Relaxed surfaces of Ba2Mg2Bi3 (C2/m)

Miller indices refer to the conventional cell with roughly a = 18.6 Å, b = 5.0 Å, c = 13.9 Å, beta = 126.2°. A slab's termination, or an adsorbate's site, needn't be the most stable one. Unless it was free, the lattice is the bulk crystal's, which may come from another functional.

A (100) slab with C added as an adsorbate (4 Ba, 6 Bi, 1 C and 4 Mg atoms), relaxed in RPBE with the first 8 atoms held:
15
Lattice="5.0203 0 0 0 14.033 0 0 0 23.8724" pbc="T T F"
Ba 0 8.999 7.039
Bi 0 5.867 8.318
Bi 2.51 10.374 8.873
Ba 2.51 3.175 9.33
Bi 0 0.568 9.407
Mg 2.51 7.253 9.481
Mg 0 11.644 10.104
Mg 0 5.351 11.269
Bi 0 2.419 11.928
Ba 2.51 13.877 12.123
Mg 2.51 10.002 12.212
Bi 2.51 6.253 12.534
Bi 0 11.477 13.067
C 2.51 8.257 13.511
Ba 0 8.239 14.376

A (100) slab with C added as an adsorbate (4 Ba, 6 Bi, 1 C and 4 Mg atoms), relaxed in RPBE with the first 8 atoms held:
15
Lattice="5.0203 0 0 0 14.033 0 0 0 23.8724" pbc="T T F"
Ba 0 8.999 7.039
Bi 0 5.867 8.318
Bi 2.51 10.374 8.873
Ba 2.51 3.175 9.33
Bi 0 0.568 9.407
Mg 2.51 7.253 9.481
Mg 0 11.644 10.104
Mg 0 5.351 11.269
Mg 2.399 9.509 11.853
Bi 0.029 2.328 11.952
Ba 2.579 13.71 12.09
Bi 2.413 6.474 12.458
Bi 0.212 11.417 13.2
C 3.402 10.222 13.603
Ba 4.764 8.159 14.39

A (100) slab with C added as an adsorbate (4 Ba, 6 Bi, 1 C and 4 Mg atoms), relaxed in RPBE with the first 8 atoms held:
15
Lattice="5.0203 0 0 0 14.033 0 0 0 23.8724" pbc="T T F"
Ba 0 8.999 7.039
Bi 0 5.867 8.318
Bi 2.51 10.374 8.873
Ba 2.51 3.175 9.33
Bi 0 0.568 9.407
Mg 2.51 7.253 9.481
Mg 0 11.644 10.104
Mg 0 5.351 11.269
Mg 2.303 9.727 11.724
Bi 4.846 2.375 11.938
Ba 2.147 13.794 12.089
C 0.408 10.716 12.187
Bi 2.575 6.582 12.443
Bi 4.027 11.469 13.785
Ba 0.144 8.374 14.015

A (100) slab (4 Ba, 6 Bi and 4 Mg atoms), relaxed in RPBE with the first 8 atoms held:
14
Lattice="5.0203 0 0 0 14.033 0 0 0 23.8724" pbc="T T F"
Ba 0 8.999 7.039
Bi 0 5.867 8.318
Bi 2.51 10.374 8.873
Ba 2.51 3.175 9.33
Bi 0 0.568 9.407
Mg 2.51 7.253 9.481
Mg 0 11.644 10.104
Mg 0 5.351 11.269
Mg 2.51 9.738 11.887
Bi 0 2.387 11.962
Ba 2.51 13.805 12.045
Bi 2.51 6.623 12.498
Bi 0 11.124 13.052
Ba 0 7.992 14.336
